Relaxed structures: I4/mmm In(001) on Cmce LaOS(111)

11 cells of In(001) on 2 of LaOS(111), with [210] along [1-10]; the film is strained by −0.1% and −3.5% in the plane and +4.1% along its normal. The learned potential PET-MAD placed the film on the substrate, for up to three pairs of terminations. DFT then relaxed up to 6 Å on each side of the interface, with the rest of the substrate held and the rest of the film rigid, and the same atoms of each slab alone.

The interface (55 In, 40 La, 40 O and 40 S atoms), relaxed in r2SCAN+rVV10:
175
Lattice="7.23 0 0 2.3704 16.0384 0 0 0 44.8" pbc="T T F"
S 1.037 0.34 6.789
S 5.837 8.359 6.789
La 5.532 1.607 7.378
La 4.297 5.776 7.37
La 3.102 9.626 7.378
La 9.097 13.796 7.37
O 4.105 3.44 7.545
O 8.905 11.459 7.545
O 2.695 7.398 7.601
O 7.495 15.417 7.601
S 7.553 3.397 8.523
S 6.945 5.409 8.534
S 5.123 11.416 8.523
S 4.515 13.428 8.534
S 1.121 0.362 8.886
S 5.922 8.381 8.886
O 4.75 1.434 9.538
O 3.561 5.484 9.501
O 2.32 9.453 9.538
O 8.361 13.503 9.501
La 3.115 3.155 9.704
La 7.915 11.174 9.704
La 1.873 7.133 9.789
La 6.673 15.152 9.789
La 6.471 1.983 11.11
La 5.272 5.967 11.116
La 4.042 10.002 11.11
La 2.842 13.986 11.116
O 4.768 3.666 11.406
S 0.865 4.639 11.418
O 2.338 11.685 11.406
S 5.665 12.659 11.418
O 3.605 7.647 11.456
O 8.405 15.666 11.456
S 2.067 1.731 12.421
S 7.474 7.747 12.419
S 6.868 9.75 12.421
S 5.044 15.766 12.419
O 5.972 1.843 13.396
S 1.459 4.831 13.418
O 4.784 5.812 13.44
O 3.542 9.862 13.396
S 6.259 12.85 13.418
O 2.354 13.832 13.44
La 4.306 3.502 13.774
La 3.091 7.512 13.774
La 1.876 11.522 13.774
La 7.891 15.531 13.774
La 0.435 2.33 15.059
La 6.45 6.339 15.059
La 5.235 10.349 15.059
La 4.02 14.359 15.059
O 7.187 0.02 15.393
S 3.282 1.001 15.416
O 5.999 3.99 15.437
O 4.757 8.039 15.393
S 8.082 9.021 15.416
O 3.569 12.009 15.437
S 2.674 4.101 16.412
S 2.067 6.105 16.414
S 7.474 12.121 16.412
S 6.868 14.124 16.414
S 3.888 1.186 17.411
O 7.214 2.167 17.433
O 5.972 6.217 17.39
S 1.459 9.205 17.411
O 4.784 10.186 17.433
O 3.542 14.236 17.39
La 5.521 3.867 17.767
La 4.306 7.877 17.767
La 3.091 11.886 17.767
La 9.106 15.896 17.767
La 1.65 2.694 19.052
La 7.665 6.704 19.052
La 6.45 10.713 19.052
La 5.235 14.723 19.052
O 1.198 0.345 19.43
O 7.187 4.394 19.386
S 3.282 5.375 19.409
O 5.999 8.364 19.43
O 4.757 12.413 19.386
S 8.083 13.395 19.409
S 5.103 0.456 20.405
S 4.497 2.46 20.407
S 2.674 8.476 20.405
S 2.067 10.479 20.407
O 1.151 2.547 21.372
S 3.893 5.542 21.419
O 7.202 6.556 21.423
O 5.985 10.604 21.376
S 8.687 13.591 21.416
O 4.788 14.553 21.432
La 0.693 0.214 21.742
La 6.706 4.235 21.738
La 5.508 8.241 21.756
La 4.308 12.242 21.753
La 7.722 11.089 23.011
La 2.838 3.052 23.072
La 1.643 7.056 23.079
La 6.432 15.107 23.068
O 2.358 0.703 23.364
O 1.165 4.717 23.352
O 7.187 8.809 23.352
S 3.309 9.778 23.417
O 6.014 12.736 23.435
S 5.738 1.714 23.521
S 5.031 4.817 24.368
S 2.704 12.83 24.482
S 9.22 14.797 24.506
S 4.476 6.832 24.556
O 1.988 2.808 25.242
O 8.048 6.803 25.233
O 7.286 10.939 25.395
O 5.799 14.938 25.413
S 3.966 9.948 25.453
La 1.714 0.635 25.623
La 7.729 4.53 25.579
La 6.722 8.602 25.637
S 6.041 1.77 25.654
La 5.522 12.534 25.665
In 8.898 11.436 26.906
In 7.42 15.428 26.928
In 3.942 6.628 27.468
In 2.06 8.853 28.494
In 5.158 10.06 28.544
In 6.171 2.946 28.573
In 6.934 6.881 28.63
In 3.305 1.357 28.737
In 2.041 4.353 28.697
In 3.734 13.054 28.683
In 2.654 15.959 28.83
In 6.883 12.955 28.919
In 7.469 10.217 30.618
In 2.421 6.732 30.823
In 3.261 10.757 30.827
In 5.106 14.958 30.785
In 5.358 0.667 30.89
In 1.169 2.138 30.907
In 4.081 3.806 30.862
In 6.927 4.995 30.906
In 5.196 7.984 30.9
In 8.96 13.656 30.886
In 1.684 0.658 33.468
In 4.528 2.116 33.468
In 7.373 3.574 33.468
In 2.987 5.032 33.468
In 5.832 6.49 33.468
In 1.447 7.948 33.468
In 4.291 9.406 33.468
In 7.136 10.864 33.468
In 2.75 12.322 33.468
In 5.595 13.78 33.468
In 8.44 15.238 33.468
In 6.721 1.38 35.88
In 2.336 2.838 35.88
In 5.18 4.296 35.88
In 8.025 5.754 35.88
In 3.64 7.212 35.88
In 6.484 8.67 35.88
In 2.099 10.128 35.88
In 4.943 11.586 35.88
In 7.788 13.044 35.88
In 3.402 14.502 35.88
In 6.247 15.96 35.88
In 1.684 0.655 38.302
In 4.528 2.113 38.302
In 7.373 3.571 38.302
In 2.987 5.029 38.302
In 5.832 6.487 38.302
In 1.447 7.946 38.302
In 4.291 9.404 38.302
In 7.136 10.862 38.302
In 2.75 12.32 38.302
In 5.595 13.778 38.302
In 8.44 15.236 38.302

The slab of Cmce LaOS(111) alone (40 La, 40 O and 40 S atoms), relaxed in r2SCAN+rVV10:
120
Lattice="7.23 0 0 2.3704 16.0384 0 0 0 33.6" pbc="T T F"
S 1.037 0.34 7.183
S 5.837 8.359 7.183
La 5.532 1.607 7.772
La 4.297 5.776 7.764
La 3.102 9.626 7.772
La 9.097 13.796 7.764
O 4.105 3.44 7.939
O 8.905 11.459 7.939
O 2.695 7.398 7.995
O 7.495 15.417 7.995
S 7.553 3.397 8.917
S 6.945 5.409 8.927
S 5.123 11.416 8.917
S 4.515 13.428 8.927
S 1.121 0.362 9.28
S 5.922 8.381 9.28
O 4.75 1.434 9.931
O 3.561 5.484 9.895
O 2.32 9.453 9.931
O 8.361 13.503 9.895
La 3.115 3.155 10.098
La 7.915 11.174 10.098
La 1.873 7.133 10.182
La 6.673 15.152 10.182
La 6.471 1.983 11.503
La 5.272 5.967 11.51
La 4.042 10.002 11.503
La 2.842 13.986 11.51
O 4.768 3.666 11.8
S 0.865 4.639 11.812
O 3.605 7.647 11.85
O 2.338 11.685 11.8
S 5.665 12.659 11.812
O 8.405 15.666 11.85
S 2.067 1.731 12.815
S 7.474 7.747 12.813
S 6.868 9.75 12.815
S 5.044 15.766 12.813
O 5.972 1.843 13.79
S 1.459 4.831 13.811
O 4.784 5.812 13.834
O 3.542 9.862 13.79
S 6.259 12.85 13.811
O 2.354 13.832 13.834
La 4.306 3.502 14.168
La 3.091 7.512 14.168
La 1.876 11.522 14.168
La 7.891 15.531 14.168
La 0.435 2.33 15.453
La 6.45 6.339 15.453
La 5.235 10.349 15.453
La 4.02 14.359 15.453
O 7.187 0.02 15.787
S 3.282 1.001 15.809
O 5.999 3.99 15.83
O 4.757 8.039 15.787
S 8.082 9.021 15.809
O 3.569 12.009 15.83
S 2.674 4.101 16.806
S 2.067 6.105 16.808
S 7.474 12.121 16.806
S 6.868 14.124 16.808
S 3.888 1.186 17.804
O 7.214 2.167 17.827
O 5.972 6.217 17.783
S 1.459 9.205 17.804
O 4.784 10.186 17.827
O 3.542 14.236 17.783
La 5.521 3.867 18.161
La 4.306 7.877 18.161
La 3.091 11.886 18.161
La 9.106 15.896 18.161
La 1.65 2.694 19.446
La 7.665 6.704 19.446
La 6.45 10.713 19.446
La 5.235 14.723 19.446
O 1.198 0.345 19.823
O 7.187 4.394 19.78
S 3.282 5.375 19.802
O 5.999 8.364 19.823
O 4.757 12.413 19.78
S 8.083 13.395 19.802
S 5.103 0.456 20.799
S 4.497 2.46 20.801
S 2.674 8.476 20.799
S 2.067 10.479 20.801
O 1.14 2.56 21.764
S 3.871 5.567 21.796
O 7.208 6.542 21.816
O 5.941 10.579 21.764
S 8.671 13.587 21.796
O 4.778 14.562 21.816
La 0.703 0.201 22.123
La 6.699 4.242 22.116
La 5.503 8.22 22.123
La 4.269 12.261 22.116
La 2.856 3.071 23.449
La 7.657 11.09 23.449
La 1.615 7.047 23.538
La 6.415 15.066 23.538
O 2.423 0.748 23.712
O 1.177 4.723 23.744
O 7.223 8.767 23.712
O 5.977 12.743 23.744
S 6.073 1.837 24.355
S 3.643 9.856 24.355
S 5.034 4.804 24.679
S 4.431 6.818 24.688
S 2.604 12.823 24.679
S 9.231 14.837 24.688
O 2.05 2.811 25.649
O 6.85 10.831 25.649
O 7.862 6.758 25.71
O 5.432 14.778 25.71
La 1.651 0.584 25.87
La 7.682 4.431 25.874
La 6.451 8.603 25.87
La 5.252 12.45 25.874
S 6.152 1.849 26.466
S 3.723 9.868 26.466

The strained slab of I4/mmm In(001) alone (55 In atoms), relaxed in r2SCAN+rVV10:
55
Lattice="7.23 0 0 2.3704 16.0384 0 0 0 23.04" pbc="T T F"
In 0.282 0.045 6.565
In 3.127 1.503 6.565
In 5.971 2.961 6.565
In 1.586 4.419 6.565
In 4.43 5.878 6.564
In 7.275 7.336 6.565
In 2.889 8.794 6.565
In 5.734 10.252 6.564
In 8.579 11.71 6.565
In 4.193 13.168 6.564
In 7.038 14.626 6.565
In 5.319 0.774 9.035
In 0.934 2.232 9.035
In 3.779 3.69 9.035
In 6.623 5.148 9.035
In 2.238 6.606 9.035
In 5.082 8.064 9.035
In 7.927 9.522 9.035
In 3.542 10.98 9.035
In 6.386 12.438 9.035
In 9.231 13.896 9.035
In 4.845 15.354 9.035
In 0.283 0.047 11.519
In 3.128 1.505 11.519
In 5.972 2.963 11.519
In 1.587 4.421 11.519
In 4.431 5.879 11.519
In 7.276 7.337 11.519
In 2.891 8.795 11.519
In 5.735 10.253 11.519
In 8.58 11.711 11.519
In 4.194 13.169 11.519
In 7.039 14.627 11.519
In 5.321 0.769 13.931
In 0.935 2.227 13.931
In 3.78 3.685 13.931
In 6.624 5.143 13.931
In 2.239 6.601 13.931
In 5.084 8.059 13.931
In 7.928 9.517 13.931
In 3.543 10.975 13.931
In 6.387 12.433 13.931
In 9.232 13.891 13.931
In 4.846 15.349 13.931
In 0.283 0.044 16.353
In 3.128 1.502 16.353
In 5.972 2.96 16.353
In 1.587 4.418 16.353
In 4.432 5.877 16.353
In 7.276 7.335 16.353
In 2.891 8.793 16.353
In 5.735 10.251 16.353
In 8.58 11.709 16.353
In 4.194 13.167 16.353
In 7.039 14.625 16.353
